Relaxed structures: I4/mmm In(101) on P6/mmm YGa2(10-11)

12 cells of In(101) on 5 of YGa2(10-11), with [13-1] along [10-1-2]; the film is strained by +4.4% and −4.7% in the plane and +0.8% along its normal. The learned potential PET-MAD placed the film on the substrate, for up to three pairs of terminations. DFT then relaxed up to 6 Å on each side of the interface, with the rest of the substrate held and the rest of the film rigid, and the same atoms of each slab alone.

The interface (Ga50In60Y25), relaxed in r2SCAN+rVV10:
135
Lattice="0 10.9363 0 -10.4095 5.4681 0 0 0 38.4" pbc="T T F"
Ga -6.256 3.343 6.907
Ga -2.092 3.343 6.907
Ga -8.338 8.811 6.907
Ga -4.174 8.811 6.907
Ga -0.01 8.811 6.907
Y -0.011 1.321 7.306
Y -6.256 6.789 7.306
Y -2.093 6.789 7.306
Y -8.338 12.257 7.306
Y -4.175 12.257 7.306
Ga -8.337 4.479 7.557
Ga -4.174 4.479 7.557
Ga -0.01 4.479 7.557
Ga -6.255 9.947 7.557
Ga -2.092 9.947 7.557
Ga -8.332 6.064 9.491
Ga -4.168 6.064 9.491
Ga -0.004 6.064 9.491
Ga -6.25 11.532 9.491
Ga -2.086 11.532 9.491
Y -6.246 3.807 9.993
Y -2.082 3.807 9.993
Y -8.328 9.275 9.993
Y -4.164 9.275 9.993
Y 0 9.275 9.993
Ga -0.004 1.442 10.418
Ga -6.25 6.91 10.418
Ga -2.086 6.91 10.418
Ga -8.332 12.378 10.418
Ga -4.168 12.378 10.418
Ga -4.164 3.05 12.208
Ga 0 3.05 12.208
Ga -6.246 8.518 12.208
Ga -2.082 8.518 12.208
Ga -8.328 13.986 12.208
Y -8.328 6.18 12.659
Y -4.164 6.18 12.659
Y 0 6.18 12.659
Y -6.246 11.649 12.659
Y -2.082 11.649 12.659
Ga -6.246 3.843 13.111
Ga -2.082 3.843 13.111
Ga -8.328 9.311 13.111
Ga -4.164 9.311 13.111
Ga 0 9.311 13.111
Ga -6.245 5.415 14.918
Ga -2.079 5.422 14.913
Ga -8.32 10.892 14.925
Ga -4.164 10.893 14.936
Ga -0.005 10.891 14.927
Y -4.165 3.105 15.421
Y -0.009 3.099 15.383
Y -6.246 8.561 15.351
Y -2.075 8.562 15.352
Y -8.314 14.037 15.389
Ga -8.323 6.246 15.79
Ga -4.161 6.236 15.787
Ga -10.408 11.698 15.802
Ga -6.247 11.725 15.834
Ga -2.082 11.728 15.832
Ga -8.333 7.819 17.637
Ga -4.161 7.819 17.617
Ga -10.398 13.303 17.611
Ga -2.097 2.373 17.693
Ga -6.237 13.31 17.684
Y -10.381 5.516 18.02
Y -6.232 5.513 17.977
Y -2.092 5.507 17.987
Y -8.347 10.986 18.04
Y -4.159 10.99 18.065
Ga -6.24 8.904 18.339
Ga -2.084 8.902 18.344
Ga -10.402 8.864 18.475
Ga -8.334 14.34 18.482
Ga -4.171 3.373 18.646
In -7.813 7.24 20.444
In -0.484 7.247 20.409
In -4.171 7.253 20.389
In -0.866 1.742 20.715
In -7.505 12.691 20.73
In -6.029 9.96 20.867
In -2.319 9.962 20.86
In -9.248 15.466 20.94
In -5.787 4.519 20.98
In -2.478 4.538 21.018
In -9.501 9.966 20.962
In -4.195 12.568 20.951
In -2.614 7.806 23.23
In -5.955 7.82 23.297
In -9.595 13.284 23.349
In -9.336 7.816 23.399
In -2.42 2.372 23.492
In -6.04 13.316 23.497
In -7.696 5.098 23.553
In -4.215 5.096 23.592
In -0.706 5.114 23.582
In -7.637 10.595 23.569
In -4.204 10.565 23.559
In -0.765 10.564 23.555
In -3.988 3.305 26.243
In -0.518 3.305 26.243
In -9.193 6.04 26.243
In -5.723 6.04 26.243
In -2.253 6.04 26.243
In -7.458 8.774 26.243
In -3.988 8.774 26.243
In -0.518 8.774 26.243
In -9.193 11.508 26.243
In -5.723 11.508 26.243
In -2.253 11.508 26.243
In -7.458 14.242 26.243
In -0.542 1.482 28.902
In -5.747 4.216 28.902
In -2.277 4.216 28.902
In -7.482 6.95 28.902
In -4.012 6.95 28.902
In -0.542 6.95 28.902
In -9.217 9.684 28.902
In -5.747 9.684 28.902
In -2.277 9.684 28.902
In -7.482 12.418 28.902
In -4.012 12.418 28.902
In -9.217 15.153 28.902
In -2.297 2.349 31.625
In -7.502 5.083 31.625
In -4.032 5.083 31.625
In -0.562 5.083 31.625
In -9.236 7.817 31.625
In -5.767 7.817 31.625
In -2.297 7.817 31.625
In -7.502 10.551 31.625
In -4.032 10.551 31.625
In -0.562 10.551 31.625
In -9.236 13.285 31.625
In -5.767 13.285 31.625

The strained slab of I4/mmm In(101) alone (In60), relaxed in r2SCAN+rVV10:
60
Lattice="0 10.9363 0 -10.4095 5.4681 0 0 0 24" pbc="T T F"
In -0.806 1.508 6.559
In -6.014 4.241 6.564
In -2.539 4.247 6.57
In -7.741 6.981 6.567
In -4.279 6.976 6.564
In -0.804 6.98 6.568
In -9.482 9.709 6.561
In -6.006 9.716 6.561
In -2.541 9.71 6.559
In -7.748 12.444 6.561
In -4.271 12.449 6.564
In -9.478 15.183 6.567
In -2.64 2.316 9.275
In -4.385 5.044 9.276
In -7.846 5.05 9.276
In -0.903 5.05 9.277
In -9.589 7.777 9.273
In -6.112 7.785 9.275
In -2.649 7.777 9.274
In -7.851 10.511 9.272
In -4.375 10.518 9.272
In -0.916 10.511 9.273
In -6.117 13.245 9.274
In -9.579 13.253 9.276
In -4.285 3.247 11.99
In -0.815 3.247 11.99
In -9.49 5.981 11.99
In -6.02 5.981 11.99
In -2.55 5.981 11.99
In -7.755 8.715 11.99
In -4.285 8.715 11.99
In -0.815 8.715 11.99
In -9.49 11.449 11.99
In -6.02 11.449 11.99
In -2.55 11.449 11.99
In -7.755 14.184 11.99
In -0.839 1.424 14.65
In -6.044 4.158 14.65
In -2.574 4.158 14.65
In -7.779 6.892 14.65
In -4.309 6.892 14.65
In -0.839 6.892 14.65
In -9.514 9.626 14.65
In -6.044 9.626 14.65
In -2.574 9.626 14.65
In -7.779 12.36 14.65
In -4.309 12.36 14.65
In -9.514 15.094 14.65
In -2.594 2.291 17.373
In -7.799 5.025 17.373
In -4.329 5.025 17.373
In -0.859 5.025 17.373
In -9.534 7.759 17.373
In -6.064 7.759 17.373
In -2.594 7.759 17.373
In -7.799 10.493 17.373
In -4.329 10.493 17.373
In -0.859 10.493 17.373
In -9.534 13.227 17.373
In -6.064 13.227 17.373
